Relaxed surfaces of Ta3SiC2 (P63/mmc)

Miller indices refer to the conventional cell with roughly a = 3.2 Å, c = 18.0 Å. A slab's termination, or an adsorbate's site, needn't be the most stable one. Unless it was free, the lattice is the bulk crystal's, which may come from another functional.

A (10-10) slab (16 C, 8 Si and 24 Ta atoms), relaxed in RPBE:
48
Lattice="3.1695 0 0 0 18.0988 0 0 0 28.6245" pbc="T T F"
Si 0 4.525 7.48
Ta 1.585 2.615 8.517
Ta 1.585 6.435 8.517
C 0 1.349 9.225
C 0 7.7 9.225
Si 1.585 4.525 10.19
Ta 1.585 0.218 10.339
Ta 1.585 8.831 10.339
C 0 10.271 11.014
C 0 16.877 11.014
Ta 0 2.671 11.202
Ta 0 6.378 11.202
Ta 1.585 11.428 11.93
Ta 1.585 15.72 11.93
C 1.585 1.398 12.088
C 1.585 7.651 12.088
Si 0 13.574 12.542
Ta 0 0.096 13.002
Ta 0 8.954 13.002
Si 0 4.525 13.088
C 1.585 10.384 13.753
C 1.585 16.764 13.753
Ta 1.585 2.588 13.927
Ta 1.585 6.461 13.927
Ta 0 11.637 14.698
Ta 0 15.511 14.698
C 0 1.335 14.872
C 0 7.715 14.872
Si 1.585 13.574 15.536
Ta 1.585 9.145 15.622
Ta 1.585 18.003 15.622
Si 1.585 4.525 16.083
C 0 10.447 16.536
C 0 16.701 16.536
Ta 0 2.379 16.694
Ta 0 6.671 16.694
Ta 1.585 11.721 17.423
Ta 1.585 15.427 17.423
C 1.585 1.222 17.61
C 1.585 7.828 17.61
Ta 0 9.268 18.286
Ta 0 17.88 18.286
Si 0 13.574 18.435
C 1.585 10.399 19.4
C 1.585 16.749 19.4
Ta 0 11.664 20.108
Ta 0 15.484 20.108
Si 1.585 13.574 21.144

A (10-10) slab with O added as an adsorbate (32 C, 1 O, 16 Si and 48 Ta atoms), relaxed in RPBE with the first 48 atoms held:
97
Lattice="6.3391 0 0 0 18.0988 0 0 0 28.6245" pbc="T T F"
Si 0 4.525 6.23
Si 3.17 4.525 6.23
Ta 1.585 2.615 7.267
Ta 4.754 2.615 7.267
Ta 1.585 6.435 7.267
Ta 4.754 6.435 7.267
C 0 1.349 7.975
C 3.17 1.349 7.975
C 0 7.7 7.975
C 3.17 7.7 7.975
Si 1.585 4.525 8.94
Si 4.754 4.525 8.94
Ta 1.585 0.218 9.089
Ta 4.754 0.218 9.089
Ta 1.585 8.831 9.089
Ta 4.754 8.831 9.089
C 0 10.271 9.764
C 3.17 10.271 9.764
C 0 16.877 9.764
C 3.17 16.877 9.764
Ta 0 2.671 9.952
Ta 3.17 2.671 9.952
Ta 0 6.378 9.952
Ta 3.17 6.378 9.952
Ta 1.585 11.428 10.68
Ta 4.754 11.428 10.68
Ta 1.585 15.72 10.68
Ta 4.754 15.72 10.68
C 1.585 1.398 10.838
C 4.754 1.398 10.838
C 1.585 7.651 10.838
C 4.754 7.651 10.838
Si 0 13.574 11.292
Si 3.17 13.574 11.292
Ta 0 0.096 11.752
Ta 3.17 0.096 11.752
Si 0 4.525 11.838
Si 3.17 4.525 11.838
Ta 0 8.954 11.752
Ta 3.17 8.954 11.752
C 1.585 10.384 12.503
C 4.754 10.384 12.503
C 1.585 16.764 12.503
C 4.754 16.764 12.503
Ta 1.585 2.588 12.677
Ta 4.754 2.588 12.677
Ta 1.585 6.461 12.677
Ta 4.754 6.461 12.677
Ta 0 15.509 13.443
Ta 3.169 15.509 13.443
Ta -0.001 11.639 13.451
Ta 3.17 11.639 13.451
C 0 1.331 13.622
C 3.169 1.331 13.622
C 0 7.717 13.621
C 3.17 7.717 13.621
Si 1.585 13.575 14.284
Si 4.754 13.575 14.281
Ta 1.585 9.146 14.366
Ta 4.754 9.146 14.371
Ta 1.585 17.997 14.376
Ta 4.754 18.001 14.373
Si 1.585 4.52 14.842
Si 4.754 4.521 14.836
C 0.008 10.447 15.284
C 3.162 10.447 15.284
C 0.001 16.695 15.281
C 3.169 16.695 15.281
Ta 0 2.378 15.444
Ta 3.169 2.378 15.444
Ta 0 6.67 15.443
Ta 3.169 6.67 15.443
Ta 1.585 11.727 16.185
Ta 4.754 11.718 16.158
Ta 1.585 15.415 16.173
Ta 4.754 15.429 16.158
C 1.585 1.215 16.359
C 4.754 1.214 16.357
C 1.585 7.833 16.35
C 4.754 7.82 16.364
Ta 3.178 9.271 17.034
Ta 6.331 9.271 17.034
Ta 0.004 17.873 17.036
Ta 3.165 17.873 17.036
Si 3.19 13.573 17.183
Si 6.319 13.573 17.183
C 1.585 10.403 18.085
C 1.585 16.725 18.13
C 4.754 10.406 18.181
C 4.754 16.75 18.153
Ta 0.014 11.678 18.862
Ta 3.155 11.678 18.862
Ta 3.18 15.462 18.866
Ta 6.328 15.462 18.866
Si 4.754 13.616 19.92
Si 1.585 13.869 20.202
O 1.585 12.163 20.338

A (10-10) slab (32 C, 16 Si and 48 Ta atoms), relaxed in RPBE with the first 48 atoms held:
96
Lattice="6.3391 0 0 0 18.0988 0 0 0 28.6245" pbc="T T F"
Si 0 4.525 6.23
Si 3.17 4.525 6.23
Ta 1.585 2.615 7.267
Ta 4.754 2.615 7.267
Ta 1.585 6.435 7.267
Ta 4.754 6.435 7.267
C 0 1.349 7.975
C 3.17 1.349 7.975
C 0 7.7 7.975
C 3.17 7.7 7.975
Si 1.585 4.525 8.94
Si 4.754 4.525 8.94
Ta 1.585 0.218 9.089
Ta 4.754 0.218 9.089
Ta 1.585 8.831 9.089
Ta 4.754 8.831 9.089
C 0 10.271 9.764
C 3.17 10.271 9.764
C 0 16.877 9.764
C 3.17 16.877 9.764
Ta 0 2.671 9.952
Ta 3.17 2.671 9.952
Ta 0 6.378 9.952
Ta 3.17 6.378 9.952
Ta 1.585 11.428 10.68
Ta 4.754 11.428 10.68
Ta 1.585 15.72 10.68
Ta 4.754 15.72 10.68
C 1.585 1.398 10.838
C 4.754 1.398 10.838
C 1.585 7.651 10.838
C 4.754 7.651 10.838
Si 0 13.574 11.292
Si 3.17 13.574 11.292
Ta 0 0.096 11.752
Ta 3.17 0.096 11.752
Si 0 4.525 11.838
Si 3.17 4.525 11.838
Ta 0 8.954 11.752
Ta 3.17 8.954 11.752
C 1.585 10.384 12.503
C 4.754 10.384 12.503
C 1.585 16.764 12.503
C 4.754 16.764 12.503
Ta 1.585 2.588 12.677
Ta 4.754 2.588 12.677
Ta 1.585 6.461 12.677
Ta 4.754 6.461 12.677
Ta 0 11.642 13.447
Ta 3.17 11.642 13.447
Ta 0 15.51 13.446
Ta 3.169 15.51 13.446
C 0 1.335 13.62
C 3.17 1.335 13.62
C 0 7.72 13.623
C 3.17 7.72 13.623
Si 1.585 13.577 14.282
Si 4.754 13.577 14.281
Ta 1.585 9.153 14.374
Ta 4.754 9.151 14.373
Ta 1.585 18.003 14.37
Ta 4.754 18.005 14.369
Si 1.585 4.531 14.841
Si 4.754 4.531 14.839
C 0 10.455 15.285
C 3.17 10.455 15.285
C 0 16.702 15.281
C 3.17 16.702 15.281
Ta 0 2.385 15.44
Ta 3.169 2.385 15.44
Ta 0 6.678 15.447
Ta 3.169 6.678 15.447
Ta 1.585 11.731 16.172
Ta 4.754 11.732 16.17
Ta 1.585 15.43 16.169
Ta 4.754 15.43 16.167
C 1.585 1.224 16.356
C 4.754 1.225 16.356
C 1.585 7.839 16.363
C 4.754 7.839 16.363
Ta 0 9.28 17.039
Ta 3.17 9.28 17.039
Ta 0 17.883 17.031
Ta 3.17 17.883 17.031
Si 0.001 13.582 17.176
Si 3.168 13.582 17.176
C 1.585 10.416 18.149
C 4.754 16.75 18.144
C 1.585 16.751 18.142
C 4.754 10.416 18.151
Ta 0.001 11.69 18.859
Ta 3.168 11.69 18.859
Ta 0.001 15.479 18.856
Ta 3.168 15.479 18.856
Si 1.585 13.583 19.91
Si 4.754 13.585 19.9
